Crystal record: LiAg5In2Al4Se12 (I-4)

This crystal was modelled from Ag3InAl2Se6 (I-4; itself a constructed crystal) by replacing 16.7% of the Ag by Li in an ordered pattern.

Method
We optimised the atoms and lattice with plane-wave HSE06, keeping the symmetry. For comparison we relaxed it with r2SCAN, the machine-learned potential MACE-MPA-0 and r2SCAN+D3(BJ).

Computing times, on virtual CPUs of a shared Intel Xeon server
Method | k-points | One run
HSE06 | 2×2×2 | 3.2 min on 2 CPUs
r2SCAN | 4×4×4 | 2.9 min on 2 CPUs
r2SCAN+D3(BJ) | 4×4×4 | 1.9 min on 4 CPUs
MACE-MPA-0 | n/a | under 1 s on 1 CPU
One run is the wall time to compute the 24-atom cell from scratch, at fixed geometry with those k-points, plus any analysis of its bands, orbitals and charges, which differs between methods. Semilocal runs correct the energies, forces and stresses of HSE06 for a coarse k-mesh, and a single run's time leaves them out.

The HSE06 k-mesh is coarse, which can put its gap about 0.1 eV off.

Structure
The crystal is tetragonal, I-4 (No. 82), with a = 6.044 Å, c = 33.730 Å. Its sites are Al 2b (0, 0, 1/2), 2d (1/2, 0, 1/4), 4f (0, 1/2, 0.0793); Se 8g (0.242, 0.284, 0.0379), 8g (0.238, 0.274, 0.3809), 8g (0.266, 0.228, 0.2095); Li 2a (0, 0, 0); Ag 2c (0, 1/2, 1/4), 4e (0, 0, 0.3363), 4f (1/2, 0, 0.0772); In 4e (0, 0, 0.1647). Li has 4 Se at 2.59 Å; Al has 4 Se at 2.40 Å; In has 4 Se at 2.60 Å.

Properties
Property | HSE06 | r2SCAN | MACE-MPA-0 | r2SCAN+D3(BJ)
Band gap (eV) | 1.97 | 1.43 | n/a | 1.47
Formation energy (eV/atom) | −0.774 | −0.760 | −0.647 | −0.736
Volume per atom (Å³) | 25.67 | 25.51 | 26.35 | 25.06
Bulk modulus (GPa) | n/a | n/a | 44 | n/a
Harmonic-mean electron mass (m_e) | n/a | 0.167 | n/a | n/a

In HSE06 the gap is direct. PBEsol in a DFT program disagrees on the band gap, giving 0.85 eV.

Stability
At 0 K, HSE06 finds no imaginary vibration at the zone centre.